Relaxed structures: Fm-3m Al(100) on I23 Bi12SiO20(110)

9 cells of Al(100) on 1 of Bi12SiO20(110), with [011] along [1-1-1]; the film is strained by +3.4% and −2.6% in the plane and −0.2% along its normal. The learned potential PET-MAD placed the film on the substrate, for up to three pairs of terminations. DFT then relaxed up to 6 Å on each side of the interface, with the rest of the substrate held and the rest of the film rigid, and the same atoms of each slab alone.

The interface (Al54Bi36O60Si3), relaxed in r2SCAN+rVV10:
153
Lattice="8.7209 0 0 -2.907 8.2222 0 0 0 46.08" pbc="T T F"
Bi 3.47 3.193 6.521
O 1.594 1.888 6.814
O 2.06 4.567 7.12
O 1.916 7.924 7.204
O -1.049 3.575 7.338
Bi 2.667 0.115 7.671
Bi 6.585 5.397 7.716
O 4.858 4.258 7.865
O 3.645 1.928 8.31
Bi 0.708 3.273 8.327
Bi 2.714 6.467 8.441
O 5.262 7.287 8.579
Bi 5.87 1.79 8.805
O 0.634 5.914 8.963
O 1.657 0.064 9.732
O 8.099 1.466 9.841
O 6.916 5.017 9.801
Si 5.796 8.161 9.834
O 2.391 8.221 9.901
O 5.286 2.652 10.674
Bi -0.099 6.056 10.896
Bi 5.056 4.82 10.97
Bi 2.805 1.995 11.203
O 5.399 7.436 11.253
O 0.613 4.079 11.47
O 2.278 6.166 11.717
Bi 2.863 8.155 12.013
Bi -0.752 2.686 12.219
O 3.639 0.459 12.366
O 3.534 3.505 12.605
O 6.441 4.747 12.555
O 1.147 1.623 12.658
Bi -1.986 7.75 13.36
Bi 2.155 4.822 13.457
O 7.941 0.389 14.211
O 4.054 5.734 14.158
O -0.579 3.543 14.262
O 2.127 7.695 14.45
Bi 5.69 4.297 14.598
Bi 3.827 1.306 14.804
O 2.127 0.138 15.124
O 6.546 6.062 15.312
O 2.357 3.333 15.621
Bi 3.828 7.388 15.622
Bi -0.044 2.27 15.828
Bi -0.044 6.019 15.944
O 6.546 1.701 16.107
O 4.054 0.866 16.969
O -0.535 4.111 16.969
Si 2.907 4.111 16.969
O 4.557 4.111 16.969
O 2.357 5.667 16.969
O -0.579 6.739 17.83
Bi 5.69 1.965 17.993
Bi 2.155 0.715 18.109
O 2.357 3.333 18.316
Bi 5.69 6.071 18.315
O 3.534 8.193 18.625
O -0.579 2.051 18.814
Bi -0.044 4.044 19.134
Bi 2.155 6.797 19.34
O 6.546 4.57 19.487
O 3.534 0.635 19.675
O -2.28 7.616 19.726
O 4.054 5.734 19.779
Bi 3.828 3.639 20.48
Bi 7.969 0.711 20.578
O 1.147 1.623 21.279
O 2.127 4.5 21.332
O 2.328 7.654 21.383
O -0.78 3.584 21.571
Bi 2.783 0.186 21.718
Bi 6.734 5.417 21.924
O 5.049 4.236 22.197
O 3.579 1.91 22.599
Bi 0.95 3.308 22.742
O 5.501 7.558 22.707
Bi 2.967 6.262 22.927
Bi 5.693 1.859 23.132
O 0.802 5.761 23.183
O 6.825 5.231 24.138
O 2.409 8.137 24.187
Si 5.807 8.173 24.176
O 8.055 1.459 24.285
O 1.634 0.145 24.394
O 3.258 4.855 24.868
O 5.481 2.731 25.022
Bi -0.06 5.87 25.071
O 0.352 3.808 25.297
O 5.12 7.235 25.339
Bi 2.459 1.854 25.525
Bi 5.137 4.889 25.636
Bi 7.57 2.458 26.263
Bi 3.069 7.918 26.254
O 3.802 0.755 26.8
O 0.888 1.502 26.967
Bi 1.213 5.242 28.081
Al 3.98 1.088 28.525
O 5.272 5.454 28.508
Al 0.948 1.093 28.71
O 4.026 2.91 28.703
Al 6.913 1.094 29.322
Al 5.398 3.929 29.371
Al 5.421 6.898 29.477
Al -0.416 7.147 29.633
Al 2.492 3.332 29.658
Al -0.558 3.578 29.673
Al 2.428 7.141 29.732
Al 0.98 5.249 31.58
Al 3.855 5.247 31.604
Al 6.82 5.254 31.577
Al 0.944 2.463 31.68
Al 6.699 2.477 31.698
Al -1.953 8.014 31.722
Al 3.891 2.524 31.822
Al 3.94 7.998 31.75
Al 0.954 8.068 31.767
Al 8.238 1.174 33.637
Al -0.499 3.899 33.594
Al 2.394 3.894 33.628
Al 5.356 3.916 33.636
Al -0.49 6.63 33.603
Al 2.425 6.611 33.609
Al 5.328 6.625 33.618
Al 2.397 1.147 33.654
Al 5.353 1.143 33.672
Al 0.972 2.522 35.635
Al 3.879 2.522 35.635
Al 6.786 2.522 35.635
Al 0.972 5.263 35.635
Al 3.879 5.263 35.635
Al 6.786 5.263 35.635
Al -1.935 8.004 35.635
Al 0.972 8.004 35.635
Al 3.879 8.004 35.635
Al 2.426 1.147 37.641
Al 5.333 1.147 37.641
Al 8.24 1.147 37.641
Al -0.481 3.888 37.641
Al 2.426 3.888 37.641
Al 5.333 3.888 37.641
Al -0.481 6.629 37.641
Al 2.426 6.629 37.641
Al 5.333 6.629 37.641
Al 0.971 2.518 39.665
Al 3.878 2.518 39.665
Al 6.785 2.518 39.665
Al 0.971 5.258 39.665
Al 3.878 5.258 39.665
Al 6.785 5.258 39.665
Al -1.936 7.999 39.665
Al 0.971 7.999 39.665
Al 3.878 7.999 39.665

The strained slab of Fm-3m Al(100) alone (Al54), relaxed in r2SCAN+rVV10:
54
Lattice="8.7209 0 0 -2.907 8.2222 0 0 0 24" pbc="T T F"
Al -0.338 1.246 7.008
Al 2.569 1.246 7.008
Al 5.476 1.246 7.008
Al -0.338 3.986 7.008
Al 2.57 3.986 7.008
Al 5.476 3.986 7.008
Al -0.337 6.727 7.008
Al 2.569 6.727 7.008
Al 5.476 6.727 7.008
Al 1.116 2.616 9.017
Al 4.023 2.616 9.017
Al 6.93 2.616 9.017
Al -1.791 5.357 9.017
Al 1.116 5.357 9.017
Al 4.023 5.357 9.017
Al -1.791 8.098 9.017
Al 1.116 8.098 9.017
Al 4.023 8.098 9.017
Al -0.337 1.246 10.978
Al 2.57 1.246 10.978
Al 5.477 1.246 10.978
Al -0.337 3.987 10.978
Al 2.57 3.987 10.978
Al 5.477 3.987 10.978
Al -0.337 6.728 10.978
Al 2.57 6.728 10.978
Al 5.477 6.728 10.978
Al 1.116 2.617 13.006
Al 4.023 2.617 13.006
Al 6.93 2.617 13.006
Al -1.791 5.358 13.006
Al 1.116 5.358 13.006
Al 4.023 5.358 13.006
Al -1.791 8.099 13.006
Al 1.116 8.099 13.006
Al 4.023 8.099 13.006
Al -0.336 1.242 15.012
Al 2.571 1.242 15.012
Al 5.478 1.242 15.012
Al -0.336 3.983 15.012
Al 2.571 3.983 15.012
Al 5.478 3.983 15.012
Al -0.336 6.723 15.012
Al 2.571 6.723 15.012
Al 5.478 6.723 15.012
Al 1.115 2.612 17.036
Al 4.022 2.612 17.036
Al 6.929 2.612 17.036
Al -1.792 5.353 17.036
Al 1.115 5.353 17.036
Al 4.022 5.353 17.036
Al -1.792 8.094 17.036
Al 1.115 8.094 17.036
Al 4.022 8.094 17.036
